Relaxed structures from a DFT study of these cases:
- methoxo(methyl)bis(methylcyclopentadienyl)hafnium adsorbed on a full inhibitor layer of ethanol (bound by EtOH → C2H5O* + ½ H2; 6.7 per nm²) on bare W(110)
- the reaction Hf(MeCp)2Me(OMe) → C14H19HfO* + H* (by C-H scission; Hf(MeCp)2Me(OMe) = methoxo(methyl)bis(methylcyclopentadienyl)hafnium) at a full inhibitor layer of ethanol (bound by EtOH → C2H5O* + ½ H2; 6.7 per nm²) on bare W(110)
- the reaction Hf(MeCp)2Me(OMe) → Hf(MeCp)2(OMe)* + Me* (Hf(MeCp)2Me(OMe) = methoxo(methyl)bis(methylcyclopentadienyl)hafnium) at a full inhibitor layer of ethanol (bound by EtOH → C2H5O* + ½ H2; 6.7 per nm²) on bare W(110)
- the reaction [C2H5O]* + Hf(MeCp)2Me(OMe) → Me* + [C2H5O]Hf(MeCp)2(OMe) (Hf(MeCp)2Me(OMe) = methoxo(methyl)bis(methylcyclopentadienyl)hafnium) at a full inhibitor layer of ethanol (bound by EtOH → C2H5O* + ½ H2; 6.7 per nm²) on bare W(110)
- methoxo(methyl)bis(methylcyclopentadienyl)hafnium adsorbed on a full inhibitor layer of ethanol (bound by EtOH → C2H5O* + ½ H2; 6.7 per nm²), less one molecule per cell, on bare W(110)
- the reaction Hf(MeCp)2Me(OMe) → C14H19HfO* + H* (by C-H scission; Hf(MeCp)2Me(OMe) = methoxo(methyl)bis(methylcyclopentadienyl)hafnium) at a full inhibitor layer of ethanol (bound by EtOH → C2H5O* + ½ H2; 6.7 per nm²), less one molecule per cell, on bare W(110)
- the reaction Hf(MeCp)2Me(OMe) → Hf(MeCp)2(OMe)* + Me* (Hf(MeCp)2Me(OMe) = methoxo(methyl)bis(methylcyclopentadienyl)hafnium) at a full inhibitor layer of ethanol (bound by EtOH → C2H5O* + ½ H2; 6.7 per nm²), less one molecule per cell, on bare W(110)
- the reaction [C2H5O]* + Hf(MeCp)2Me(OMe) → Me* + [C2H5O]Hf(MeCp)2(OMe) (Hf(MeCp)2Me(OMe) = methoxo(methyl)bis(methylcyclopentadienyl)hafnium) at a full inhibitor layer of ethanol (bound by EtOH → C2H5O* + ½ H2; 6.7 per nm²), less one molecule per cell, on bare W(110)

They can include metastable forms and reference structures, such as a clean host or a free molecule. Learned potentials proposed many of the starting structures, and made any amorphous part.

A slab (C34H70HfO11W84), relaxed in r2SCAN+rVV10 with the first 42 atoms held:
200
Lattice="12.9382 0 0 -5.9863 11.47 0 0 0 32.5" pbc="T T F"
W 3.862 0.273 6
W 11.586 0.819 6
W 6.373 1.365 6
W 1.159 1.912 6
W 8.883 2.458 6
W 3.669 3.004 6
W -1.545 3.55 6
W 6.179 4.096 6
W 0.965 4.643 6
W 8.69 5.189 6
W 3.476 5.735 6
W -1.738 6.281 6
W 5.986 6.827 6
W 0.772 7.374 6
W 8.497 7.92 6
W 3.283 8.466 6
W -1.931 9.012 6
W 5.793 9.558 6
W 0.579 10.104 6
W -4.635 10.651 6
W 3.09 11.197 6
W 0 0 8.235
W 7.724 0.546 8.235
W 2.51 1.092 8.235
W 10.235 1.639 8.235
W 5.021 2.185 8.235
W -0.193 2.731 8.235
W 7.531 3.277 8.235
W 2.317 3.823 8.235
W 10.042 4.37 8.235
W 4.828 4.916 8.235
W -0.386 5.462 8.235
W 7.338 6.008 8.235
W 2.124 6.554 8.235
W -3.09 7.101 8.235
W 4.635 7.647 8.235
W -0.579 8.193 8.235
W 7.145 8.739 8.235
W 1.931 9.285 8.235
W -3.283 9.832 8.235
W 4.441 10.378 8.235
W -0.772 10.924 8.235
W 8.89 2.467 10.448
W 3.863 0.272 10.485
W 11.58 0.811 10.483
W 6.376 1.38 10.462
W 1.155 1.913 10.47
W 3.665 3.012 10.496
W -1.547 3.548 10.477
W 6.194 4.109 10.455
W 0.96 4.644 10.48
W 8.698 5.2 10.478
W 3.486 5.752 10.486
W -1.732 6.293 10.465
W 5.991 6.838 10.475
W 0.764 7.376 10.468
W 8.502 7.914 10.482
W 3.284 8.465 10.465
W -1.931 9.011 10.478
W 5.772 9.53 10.525
W 0.571 10.091 10.462
W -4.638 10.646 10.467
W 3.089 11.187 10.477
W 7.718 0.576 12.522
W 0.068 0.049 12.634
W 2.426 1.026 12.644
W 5.11 2.214 12.64
W -0.272 2.699 12.64
W 10.045 4.379 12.551
W 4.82 4.932 12.595
W 2.182 6.516 12.587
W -0.532 8.139 12.643
W 7.122 8.69 12.627
W -3.189 9.849 12.646
W 10.242 1.665 12.696
W 7.493 3.292 12.684
W 2.348 3.753 12.705
W -0.346 5.464 12.689
W 7.345 6.038 12.657
W -3.074 7.118 12.697
W 1.921 9.302 12.676
W 4.292 10.377 12.687
W -0.799 10.961 12.673
W 4.655 7.7 12.889
O 3.142 5.185 14.072
O 6.723 10.112 14.194
O 10.281 0.279 14.315
O 5.087 0.901 14.294
O 2.613 2.33 14.293
O -0.047 4.058 14.314
O 7.319 4.658 14.345
O -3.372 8.549 14.332
O 0.667 8.772 14.33
O 4.737 7.728 14.82
H 6.948 1.373 15.049
H -1.926 3.99 15.146
H 1.129 6.912 15.092
H 2.402 11.395 15.053
H 0.942 1.627 15.247
H 9.203 4.5 15.166
H -1.548 8.892 15.235
H -4.631 10.871 15.243
C 9.406 0.129 15.429
C 5.937 1.115 15.415
C 8.221 4.927 15.418
C 7.394 10.307 15.45
C 1.901 2.088 15.51
C -0.883 3.839 15.456
C 3.138 5.233 15.517
H 8.36 6.009 15.488
C 0.904 7.928 15.455
H 6.663 7.879 15.496
C -2.602 8.78 15.513
H 5.979 6.28 15.569
H 9.196 2.234 15.709
H -0.797 2.786 15.746
H 5.176 4.582 15.679
C 5.745 7.334 15.731
H 0.232 10.495 15.702
H 4 3.296 15.786
H 2.131 4.959 15.836
H 3.323 6.271 15.781
H 2.948 8.507 15.772
H 7.697 9.332 15.837
H 3.066 0.33 15.881
H 5.571 2 15.946
H -2.919 9.738 15.939
H 1.689 3.045 15.989
H -0.035 7.856 16.018
H 3.722 10.7 15.975
H 12.206 0.531 16.052
C 4.195 4.321 16.077
H -2.525 6.711 16.075
C 9.424 1.352 16.312
H -0.526 5.787 16.29
C 2.013 8.454 16.332
C -0.021 11.37 16.304
C 2.692 1.19 16.436
C 6.514 11.025 16.439
C -2.799 7.67 16.518
H 7.444 3.319 16.623
C -0.536 4.747 16.613
H 5.608 10.454 16.637
C 7.725 4.366 16.734
H 1.776 9.442 16.724
H 10.399 1.495 16.782
H -3.841 7.617 16.845
H -0.992 11.202 16.771
H 3.548 1.704 16.873
H 6.711 0.013 17.096
H 8.676 1.255 17.104
H 0.434 4.507 17.052
H 6.862 4.915 17.115
H 4.225 4.392 17.168
C 5.342 7.573 17.174
H 2.156 7.776 17.179
H 2.05 0.844 17.25
H 5.005 8.6 17.326
H -1.292 4.641 17.397
H -2.176 7.842 17.4
H 7.047 11.156 17.384
H 8.522 4.427 17.48
H 4.539 6.905 17.49
H 6.202 7.398 17.827
H 6.122 2.163 18.184
H 0.102 9.163 18.184
H -2.148 10.557 18.633
H 2.97 9.677 18.658
H 3.863 11.209 18.654
C -0.363 9.325 19.146
C 5.887 2.13 19.239
C 3.155 10.596 19.225
H 3.754 1.486 19.253
H 8.658 2.446 19.251
C -1.536 10.081 19.384
O 1.975 11.303 19.456
H 1.839 7.797 19.635
C 4.639 1.766 19.802
C 8.207 2.873 20.148
H 8.275 3.962 20.077
H 3.632 10.319 20.173
C 6.787 2.435 20.29
C 0.129 8.848 20.38
Hf 0.293 11.417 20.421
C 1.322 7.971 20.579
C -1.785 10.06 20.779
H 8.803 2.558 21.006
H 1.023 6.998 20.978
C 4.765 1.829 21.207
H 2.04 8.4 21.28
H -2.609 10.54 21.284
C -0.752 9.317 21.39
C 6.088 2.235 21.504
H 3.995 1.598 21.928
H -0.645 9.132 22.448
C 1.311 11.184 22.418
H 8.098 0.457 22.503
H 6.5 2.368 22.492
H 1.777 10.197 22.512
H 0.66 11.313 23.289

A slab (C34H70HfO11W84), relaxed in r2SCAN+rVV10 with the first 42 atoms held:
200
Lattice="12.9382 0 0 -5.9863 11.47 0 0 0 32.5" pbc="T T F"
W 3.862 0.273 6
W 11.586 0.819 6
W 6.373 1.365 6
W 1.159 1.912 6
W 8.883 2.458 6
W 3.669 3.004 6
W -1.545 3.55 6
W 6.179 4.096 6
W 0.965 4.643 6
W 8.69 5.189 6
W 3.476 5.735 6
W -1.738 6.281 6
W 5.986 6.827 6
W 0.772 7.374 6
W 8.497 7.92 6
W 3.283 8.466 6
W -1.931 9.012 6
W 5.793 9.558 6
W 0.579 10.104 6
W -4.635 10.651 6
W 3.09 11.197 6
W 0 0 8.235
W 7.724 0.546 8.235
W 2.51 1.092 8.235
W 10.235 1.639 8.235
W 5.021 2.185 8.235
W -0.193 2.731 8.235
W 7.531 3.277 8.235
W 2.317 3.823 8.235
W 10.042 4.37 8.235
W 4.828 4.916 8.235
W -0.386 5.462 8.235
W 7.338 6.008 8.235
W 2.124 6.554 8.235
W -3.09 7.101 8.235
W 4.635 7.647 8.235
W -0.579 8.193 8.235
W 7.145 8.739 8.235
W 1.931 9.285 8.235
W -3.283 9.832 8.235
W 4.441 10.378 8.235
W -0.772 10.924 8.235
W 8.89 2.465 10.445
W 3.869 0.278 10.486
W 11.581 0.806 10.48
W 6.376 1.384 10.46
W 1.156 1.911 10.468
W 3.66 3.018 10.495
W -1.545 3.543 10.47
W 6.193 4.117 10.457
W 0.962 4.647 10.483
W 8.687 5.185 10.464
W 3.488 5.758 10.491
W -1.725 6.302 10.463
W 5.996 6.846 10.49
W 0.769 7.381 10.463
W 8.5 7.909 10.471
W 3.284 8.465 10.466
W -1.921 9.023 10.491
W 5.773 9.529 10.524
W 0.566 10.085 10.478
W -4.634 10.648 10.469
W 3.086 11.185 10.474
W 7.728 0.587 12.522
W 10.053 4.365 12.546
W 0.078 0.039 12.637
W 5.11 2.238 12.628
W -0.264 2.689 12.631
W 4.829 4.956 12.6
W 2.167 6.559 12.584
W -3.084 7.053 12.609
W -3.174 9.851 12.627
W 2.442 1.026 12.653
W 10.254 1.66 12.694
W 7.502 3.306 12.69
W 2.351 3.755 12.695
W -0.348 5.465 12.68
W 7.371 6.048 12.693
W -0.548 8.139 12.739
W 7.161 8.7 12.655
W 1.889 9.307 12.688
W 4.295 10.38 12.673
W -0.761 11.029 12.693
W 4.652 7.724 12.91
O 3.125 5.21 14.042
O -2.388 8.358 14.111
O 6.795 10.105 14.231
O 10.329 0.271 14.311
O 5.128 0.959 14.318
O 2.634 2.343 14.288
O -0.014 4.056 14.291
O 7.333 4.655 14.372
O 0.629 8.85 14.393
O 4.705 7.776 14.845
H 7.009 1.52 14.964
H -1.89 3.973 15.126
H 1.226 6.997 15.07
H 2.478 11.422 15.127
H 9.202 4.437 15.218
H -4.529 10.911 15.2
H 0.991 1.629 15.286
C 6.011 1.284 15.386
C -0.847 3.817 15.431
C 7.512 10.331 15.447
C 9.5 0.127 15.46
C 1.941 2.123 15.522
C 8.216 4.848 15.481
C 3.11 5.29 15.484
H -3.726 7.791 15.55
C -2.651 8 15.479
C 0.907 7.967 15.481
H 8.356 5.923 15.633
H 6.024 6.416 15.64
H 6.558 8.077 15.649
H -0.759 2.761 15.705
H 5.165 4.715 15.662
H 3.266 6.338 15.727
H -2.119 7.061 15.668
H 5.648 2.207 15.846
H 9.349 2.237 15.77
H 4.033 3.388 15.774
H 2.11 4.994 15.804
C 5.683 7.442 15.806
H 7.849 9.367 15.845
H 3.186 0.437 15.919
H 2.889 8.665 15.883
H 0.397 10.72 15.868
H 12.227 0.482 15.979
H 1.708 3.091 15.966
H -0.032 7.782 16.012
H 3.827 10.689 15.984
C 4.192 4.421 16.057
H -0.518 5.752 16.312
H -1.2 9.369 16.264
H -2.846 9.986 16.259
C 6.1 0.166 16.387
C 9.589 1.343 16.351
C 1.95 8.518 16.42
C -2.239 9.098 16.421
C 6.634 11.047 16.44
C 2.766 1.28 16.467
H 7.413 3.17 16.574
C -0.508 4.702 16.607
C 7.69 4.208 16.749
H 5.79 10.422 16.731
H 10.587 1.462 16.773
H 5.146 0.011 16.887
H 3.594 1.835 16.905
H 1.64 9.459 16.875
H 0.47 4.473 17.037
H 6.852 0.391 17.147
H 4.216 4.501 17.148
H 6.82 4.742 17.136
H 8.882 1.263 17.179
C 5.17 7.611 17.226
H 2.123 7.798 17.225
H 2.143 0.912 17.286
H -5.751 11.315 17.342
H -1.257 4.55 17.386
H 4.347 6.931 17.445
H 4.82 8.629 17.405
H 8.464 4.235 17.52
H -2.365 8.778 17.458
H 8.187 7.512 17.832
H -2.262 6.531 17.898
H 5.975 7.394 17.93
H -4.255 10.097 18.387
C -3.031 6.349 18.632
C 8.599 6.882 18.608
H -0.265 7.369 18.588
H 0.045 9.1 18.812
H -1.691 10.925 18.795
C -0.187 8.168 19.342
C -4.229 10.052 19.466
H 3.89 0.859 19.777
H -1.627 3.832 19.785
C -2.874 5.575 19.805
C 7.926 6.421 19.767
C -1.951 11.245 19.804
H -0.74 5.348 19.923
H 6.906 6.637 20.046
H 0.659 7.932 19.998
H 6.762 9.093 19.979
O -1.355 8.293 20.082
C -1.65 4.831 20.229
C 7.693 9.527 20.309
C -3.185 10.559 20.282
C 8.832 5.627 20.503
Hf -3.22 8.015 20.505
H -1.103 11.032 20.455
H -1.62 4.707 21.312
H 8.632 5.15 21.45
C -4.803 9.646 21.637
C -3.528 10.275 21.618
H 7.612 9.308 22.519
H -2.918 10.493 22.482
C -2.953 7.353 22.641
H -2.333 6.453 22.699
H 9.051 7.132 23.166
H -2.442 8.133 23.214

A slab (C20H50O10W84), relaxed in r2SCAN+rVV10 with the first 42 atoms held:
164
Lattice="12.9382 0 0 -5.9863 11.47 0 0 0 25" pbc="T T F"
W 3.862 0.273 6
W 11.586 0.819 6
W 6.373 1.365 6
W 1.159 1.912 6
W 8.883 2.458 6
W 3.669 3.004 6
W -1.545 3.55 6
W 6.179 4.096 6
W 0.965 4.643 6
W 8.69 5.189 6
W 3.476 5.735 6
W -1.738 6.281 6
W 5.986 6.827 6
W 0.772 7.374 6
W 8.497 7.92 6
W 3.283 8.466 6
W -1.931 9.012 6
W 5.793 9.558 6
W 0.579 10.104 6
W -4.635 10.651 6
W 3.09 11.197 6
W 0 0 8.235
W 7.724 0.546 8.235
W 2.51 1.092 8.235
W 10.235 1.639 8.235
W 5.021 2.185 8.235
W -0.193 2.731 8.235
W 7.531 3.277 8.235
W 2.317 3.823 8.235
W 10.042 4.37 8.235
W 4.828 4.916 8.235
W -0.386 5.462 8.235
W 7.338 6.008 8.235
W 2.124 6.554 8.235
W -3.09 7.101 8.235
W 4.635 7.647 8.235
W -0.579 8.193 8.235
W 7.145 8.739 8.235
W 1.931 9.285 8.235
W -3.283 9.832 8.235
W 4.441 10.378 8.235
W -0.772 10.924 8.235
W 5.992 6.84 10.45
W 3.869 0.275 10.495
W 11.574 0.808 10.464
W 6.377 1.364 10.463
W 1.169 1.908 10.473
W 8.885 2.462 10.457
W 3.656 2.985 10.519
W -1.558 3.525 10.49
W 6.179 4.087 10.464
W 0.955 4.629 10.463
W 8.694 5.194 10.472
W 3.472 5.745 10.483
W -1.735 6.284 10.464
W 0.778 7.378 10.472
W 8.499 7.908 10.485
W 3.278 8.473 10.466
W -1.932 9.009 10.48
W 5.767 9.522 10.504
W 0.573 10.095 10.469
W -4.644 10.641 10.469
W 3.093 11.205 10.472
W 4.857 4.942 12.517
W 12.914 0.033 12.59
W 7.746 0.577 12.551
W -0.268 2.706 12.594
W 10.077 4.392 12.599
W -0.34 5.508 12.625
W 2.114 6.477 12.576
W 7.067 8.647 12.617
W -3.259 9.858 12.646
W 4.368 10.319 12.625
W 2.378 0.996 12.68
W 5.099 2.156 12.735
W 7.545 3.275 12.655
W 7.359 6.003 12.656
W -3.093 7.126 12.688
W -0.563 8.149 12.654
W 1.926 9.322 12.68
W -0.83 10.97 12.675
W 2.337 3.759 12.786
W 10.179 1.6 12.883
W 4.606 7.55 12.906
O 6.115 10.17 14.016
O 4.175 3.716 14.062
O -1.104 4.185 14.086
O 7.373 4.609 14.346
O -3.538 8.553 14.315
O 0.621 8.842 14.316
O 5.077 0.741 14.403
O 2.237 2.201 14.368
O 10.313 1.621 14.814
O 4.715 7.54 14.838
H 7.038 0.33 14.939
H 0.347 1.841 15.104
H 1.097 7.002 15.126
H 9.202 4.238 15.218
H 12.377 0.198 15.389
C 6.109 0.741 15.384
C 4.421 4.261 15.386
H 5.482 4.506 15.388
C 8.295 4.827 15.414
H 3.84 5.185 15.435
H 8.595 5.881 15.404
H 6.297 6.371 15.398
H -1.775 8.441 15.374
C 6.197 10.596 15.404
C 1.379 1.987 15.472
H 8.523 2.296 15.542
C -0.73 4.354 15.476
H 0.348 4.537 15.465
H -1.522 6.342 15.474
C 0.881 8.035 15.465
C -2.772 8.88 15.484
H -2.633 9.964 15.519
H 4.082 10.684 15.523
H -4.119 11.384 15.65
H 6.329 1.776 15.669
H 2.944 8.513 15.693
C 9.353 1.652 15.844
C 5.747 7.244 15.754
H 6.471 8.068 15.76
H 7.055 10.082 15.84
H 8.925 0.649 15.962
H -0.929 3.401 15.968
H 1.38 2.889 16.088
H -0.037 7.995 16.062
C 4.915 10.328 16.13
H 4.34 2.302 16.245
C -1.441 5.497 16.159
C 1.82 0.796 16.289
C 2.026 8.583 16.272
H 4.757 9.278 16.31
H -0.438 10.343 16.282
C 4.109 3.325 16.529
H -2.439 5.228 16.496
H 1.849 9.624 16.548
C -0.268 11.377 16.583
H 2.807 0.961 16.716
H -3.613 7.314 16.717
C -3.452 8.393 16.744
H 3.07 3.372 16.843
H 7.374 3.423 16.791
C 7.696 4.465 16.76
H -4.419 8.88 16.884
H 6.837 5.089 16.993
H -0.863 5.811 17.032
H 4.811 0.289 17.054
H 1.113 0.61 17.103
H 10.238 3.15 17.14
H 4.909 10.861 17.084
C 9.964 2.096 17.158
H 4.609 6.113 17.227
C 5.223 7.012 17.165
H 2.145 7.996 17.187
H 0.534 11.396 17.327
H 10.863 1.517 17.376
H 4.733 3.592 17.386
H 8.438 4.615 17.549
H 4.617 7.845 17.519
H -2.828 8.623 17.612
H 6.064 6.902 17.854
H 9.253 1.947 17.975

A slab (C34H70HfO11W84), relaxed in r2SCAN+rVV10 with the first 42 atoms held:
200
Lattice="12.9382 0 0 -5.9863 11.47 0 0 0 32.5" pbc="T T F"
W 3.862 0.273 6
W 11.586 0.819 6
W 6.373 1.365 6
W 1.159 1.912 6
W 8.883 2.458 6
W 3.669 3.004 6
W -1.545 3.55 6
W 6.179 4.096 6
W 0.965 4.643 6
W 8.69 5.189 6
W 3.476 5.735 6
W -1.738 6.281 6
W 5.986 6.827 6
W 0.772 7.374 6
W 8.497 7.92 6
W 3.283 8.466 6
W -1.931 9.012 6
W 5.793 9.558 6
W 0.579 10.104 6
W -4.635 10.651 6
W 3.09 11.197 6
W 0 0 8.235
W 7.724 0.546 8.235
W 2.51 1.092 8.235
W 10.235 1.639 8.235
W 5.021 2.185 8.235
W -0.193 2.731 8.235
W 7.531 3.277 8.235
W 2.317 3.823 8.235
W 10.042 4.37 8.235
W 4.828 4.916 8.235
W -0.386 5.462 8.235
W 7.338 6.008 8.235
W 2.124 6.554 8.235
W -3.09 7.101 8.235
W 4.635 7.647 8.235
W -0.579 8.193 8.235
W 7.145 8.739 8.235
W 1.931 9.285 8.235
W -3.283 9.832 8.235
W 4.441 10.378 8.235
W -0.772 10.924 8.235
W 8.88 2.451 10.442
W -1.739 6.288 10.433
W 3.873 0.281 10.506
W 11.584 0.809 10.461
W 6.371 1.354 10.473
W 1.174 1.926 10.493
W 3.663 2.987 10.526
W -1.551 3.526 10.473
W 6.177 4.086 10.466
W 0.961 4.642 10.489
W 8.694 5.196 10.465
W 3.471 5.744 10.487
W 5.995 6.842 10.452
W 0.764 7.381 10.46
W 8.494 7.916 10.48
W 3.278 8.464 10.473
W -1.928 9.023 10.486
W 5.769 9.527 10.508
W 0.578 10.097 10.471
W -4.637 10.648 10.471
W 3.099 11.206 10.465
W 7.77 0.602 12.544
W 10.021 4.406 12.506
W 4.869 4.945 12.511
W -0.005 0.045 12.592
W -0.275 2.71 12.611
W -0.379 5.478 12.646
W 2.12 6.498 12.643
W -0.6 8.124 12.587
W 7.083 8.645 12.646
W 1.94 9.335 12.639
W 4.363 10.336 12.612
W 2.396 0.996 12.683
W 7.524 3.284 12.657
W 7.351 6.01 12.671
W -3.119 7.124 12.656
W -3.271 9.868 12.65
W 5.114 2.113 12.756
W 2.354 3.782 12.835
W -0.791 10.946 12.774
W 10.207 1.657 12.859
W 4.616 7.554 12.899
O 6.087 10.206 14.014
O 4.309 3.653 14.072
O 0.314 9.277 14.126
O -0.265 4.11 14.267
O -3.668 8.546 14.29
O 2.276 2.188 14.385
O 7.378 4.675 14.363
O 5.043 0.766 14.477
C 2.102 5.603 14.687
O 10.252 1.57 14.798
O 4.658 7.568 14.834
H 2.138 4.529 14.945
H 10.765 3.873 14.95
H 6.887 0.125 15.13
H 0.384 1.794 15.088
H 1.196 5.929 15.196
H 2.975 6.06 15.155
H 9.203 4.464 15.287
H 12.267 0.214 15.427
H 5.792 3.638 15.449
C -1.165 4.028 15.357
C 4.776 4.01 15.399
C 8.255 4.984 15.444
H 4.824 5.095 15.419
H 8.483 6.056 15.41
H 0.171 7.692 15.426
H 2.535 8.521 15.421
C 6.08 10.613 15.412
H 3.977 10.819 15.44
C 6.068 0.779 15.47
H 6.491 1.784 15.536
C 1.405 1.941 15.474
H 8.515 2.418 15.46
H 6.23 6.436 15.494
H -2.089 8.023 15.484
C -2.919 8.732 15.504
C 0.402 8.761 15.477
H -2.49 9.742 15.496
H -1.33 6.138 15.626
H -4.152 11.324 15.572
C 9.266 1.693 15.789
C 5.638 7.297 15.811
H 8.737 0.735 15.881
H -0.936 3.121 15.922
H 6.341 8.137 15.866
H 6.9 10.086 15.897
C 4.748 10.343 16.043
H 1.389 2.831 16.116
C 1.77 8.97 16.061
H -0.368 9.25 16.07
H 4.516 9.291 16.082
C 1.827 0.712 16.248
C -1.127 5.252 16.234
H 1.995 10.03 16.182
H 3.744 2.44 16.422
C 3.971 3.49 16.558
H 2.825 0.81 16.671
H 3.046 4.045 16.717
H -0.165 5.361 16.739
C 5.571 0.333 16.836
C 7.688 4.616 16.805
H 8.741 7.531 16.778
C -3.746 8.525 16.753
H -4.541 9.266 16.839
H -1.078 10.941 16.753
H 7.496 3.546 16.893
H 6.762 5.145 17.023
H -1.901 5.18 17.004
H 1.827 8.494 17.043
H 1.121 0.523 17.063
C 9.844 2.067 17.144
H 4.718 10.765 17.051
H 10.152 3.112 17.183
H 4.329 6.206 17.165
C 5.005 7.064 17.176
H 5.028 1.123 17.351
H 10.714 1.452 17.38
H 6.422 0.05 17.463
H 4.585 3.599 17.458
H 4.428 7.931 17.498
H 8.418 4.886 17.575
H -3.098 8.628 17.629
H 9.097 1.911 17.926
H 5.781 6.885 17.926
H 0.032 7.362 17.896
H -0.201 3.144 18.054
H 2.52 2.745 18.638
H -2.214 6.392 19
C -0.168 7.283 18.954
C -0.196 3.242 19.13
H 2.633 7.848 19.146
H 2.135 1.213 19.415
H 4.23 4.85 19.508
C -1.376 6.806 19.539
H 1.927 9.426 19.502
C 2.188 2.294 19.574
H 10.681 3.975 19.591
C -1.295 3.639 19.946
C 2.012 8.395 19.858
C 0.864 2.835 19.997
C 0.667 7.765 20.007
Hf 0.519 5.305 20.231
H 2.952 2.481 20.331
O 2.435 5.389 20.334
C 3.82 5.32 20.409
H 4.258 6.321 20.497
H 2.539 8.412 20.813
C -1.27 6.932 20.936
C -0.007 7.51 21.229
C 0.435 3.055 21.322
C -0.893 3.559 21.297
H 4.135 4.73 21.277
H -2.01 6.627 21.66
H 1.031 2.888 22.208
H -1.495 3.802 22.16
H 0.369 7.749 22.213

A slab (C34H70HfO11W84), relaxed in r2SCAN+rVV10 with the first 42 atoms held:
200
Lattice="12.9382 0 0 -5.9863 11.47 0 0 0 32.5" pbc="T T F"
W 3.862 0.273 6
W 11.586 0.819 6
W 6.373 1.365 6
W 1.159 1.912 6
W 8.883 2.458 6
W 3.669 3.004 6
W -1.545 3.55 6
W 6.179 4.096 6
W 0.965 4.643 6
W 8.69 5.189 6
W 3.476 5.735 6
W -1.738 6.281 6
W 5.986 6.827 6
W 0.772 7.374 6
W 8.497 7.92 6
W 3.283 8.466 6
W -1.931 9.012 6
W 5.793 9.558 6
W 0.579 10.104 6
W -4.635 10.651 6
W 3.09 11.197 6
W 0 0 8.235
W 7.724 0.546 8.235
W 2.51 1.092 8.235
W 10.235 1.639 8.235
W 5.021 2.185 8.235
W -0.193 2.731 8.235
W 7.531 3.277 8.235
W 2.317 3.823 8.235
W 10.042 4.37 8.235
W 4.828 4.916 8.235
W -0.386 5.462 8.235
W 7.338 6.008 8.235
W 2.124 6.554 8.235
W -3.09 7.101 8.235
W 4.635 7.647 8.235
W -0.579 8.193 8.235
W 7.145 8.739 8.235
W 1.931 9.285 8.235
W -3.283 9.832 8.235
W 4.441 10.378 8.235
W -0.772 10.924 8.235
W 3.87 0.273 10.494
W 11.581 0.813 10.458
W 6.367 1.357 10.471
W 1.17 1.918 10.48
W 8.884 2.466 10.453
W 3.654 2.986 10.521
W -1.554 3.536 10.492
W 6.166 4.09 10.477
W 0.957 4.635 10.488
W 8.68 5.189 10.461
W 3.477 5.738 10.481
W -1.749 6.267 10.451
W 5.994 6.838 10.455
W 0.769 7.372 10.468
W 8.498 7.9 10.473
W 3.291 8.477 10.455
W -1.92 9.016 10.487
W 5.774 9.527 10.5
W 0.582 10.099 10.464
W -4.637 10.636 10.466
W 3.101 11.211 10.468
W 7.756 0.614 12.544
W 4.845 4.977 12.543
W -0.016 0.043 12.593
W -0.294 2.682 12.608
W 10.081 4.401 12.606
W 2.142 6.558 12.553
W -0.589 8.137 12.591
W 7.086 8.638 12.617
W 1.934 9.355 12.64
W -3.266 9.856 12.64
W 4.372 10.336 12.625
W 2.388 0.983 12.674
W 5.06 2.127 12.72
W 7.525 3.277 12.652
W -0.329 5.491 12.698
W 7.354 5.984 12.676
W -3.12 7.095 12.655
W 2.285 3.712 12.836
W -0.802 10.952 12.765
W 10.179 1.61 12.865
W 4.601 7.567 12.892
O 6.193 10.125 13.987
O 4.202 3.669 14.06
O -1.222 4.135 14.106
O 0.351 9.282 14.144
O -3.639 8.526 14.275
O 2.243 2.152 14.412
O 7.259 4.577 14.368
C 1.405 5.5 14.398
O 5.008 0.736 14.462
O 10.227 1.624 14.809
H 2.063 6.314 14.781
O 4.656 7.658 14.836
H 1.78 4.568 14.859
H 0.431 5.689 14.873
H 0.433 1.464 15.129
H 6.811 0.045 15.161
H 9.067 4.193 15.275
H 8.327 2.088 15.372
H 8.467 5.841 15.435
H -2.011 8.054 15.424
C 6.602 10.089 15.376
H -5.326 10.501 15.397
C 6.025 0.745 15.465
H 6.482 1.735 15.488
C 1.394 1.86 15.505
C 4.481 3.495 15.47
C 8.163 4.791 15.451
H 6.55 7.232 15.545
H 0.257 7.758 15.521
H 2.623 8.601 15.542
C -2.883 8.709 15.483
C 0.466 8.832 15.513
H -2.509 9.741 15.509
H 8.807 0.416 15.612
H 5.543 3.712 15.564
C -1.225 4.131 15.554
H -2.44 5.907 15.55
H 5.416 5.925 15.616
C 9.155 1.453 15.703
H 4.298 2.447 15.679
H 6.655 9.042 15.656
H 11.074 3.297 15.83
C 5.494 7.003 15.761
H 2.457 0.044 15.91
H -0.213 3.898 15.881
H 11.627 0.43 15.979
H 1.175 2.792 16.038
H 3.57 5.374 16.074
C 1.828 9.097 16.108
H -0.315 9.331 16.087
H 2.05 10.164 16.141
C -1.681 5.435 16.173
H 4.651 10.45 16.178
H -0.862 6.144 16.305
C 5.665 10.85 16.261
C 3.67 4.346 16.414
C 2.054 0.894 16.464
H 2.674 3.943 16.59
H 8.795 7.412 16.672
C -3.688 8.403 16.728
C 5.501 0.392 16.847
C 7.568 4.454 16.806
H -1.199 11.038 16.807
H 7.286 3.402 16.878
H -4.476 9.135 16.9
H 2.876 1.372 16.995
H 6.692 5.062 17.023
H 1.842 8.719 17.134
H 1.331 0.54 17.205
C 9.496 1.745 17.152
H -2.098 5.236 17.169
C 5.124 7.399 17.178
H 5.004 1.239 17.324
H 9.784 2.787 17.304
H 5.245 8.471 17.331
H 5.992 10.759 17.301
H 4.191 4.362 17.376
H 1.661 6.293 17.435
H 4.08 7.152 17.382
H 6.336 0.091 17.489
H 10.295 1.109 17.528
H 8.316 4.652 17.581
H -3.024 8.422 17.594
H 8.608 1.561 17.764
H 5.75 6.877 17.907
H -0.672 2.507 18.177
H -0.747 7.848 18.209
C 1.776 6.185 18.522
H 1.954 3.023 18.679
H 2.692 5.612 18.706
H 1.912 7.185 18.953
O 0.677 5.54 19.069
H -3.278 6.582 19.147
H -1.459 9.198 19.096
C -0.846 8.298 19.201
C -0.722 2.635 19.251
H 0.147 8.616 19.522
H 10.016 2.67 19.645
C 1.825 2.707 19.715
H 2.225 1.693 19.807
C 11.024 2.742 20.021
C -2.618 6.551 20.002
C 0.387 2.754 20.112
Hf -0.782 4.954 20.179
C -1.445 7.35 20.187
H 2.43 3.363 20.345
C -2.853 5.844 21.216
C 11.401 2.912 21.37
C -0.114 2.979 21.432
H 9.271 5.158 21.396
C -0.939 7.067 21.476
H -0.043 7.494 21.905
C -1.805 6.139 22.112
H 10.728 3.029 22.205
H 0.484 3.05 22.328
H -1.68 5.735 23.105
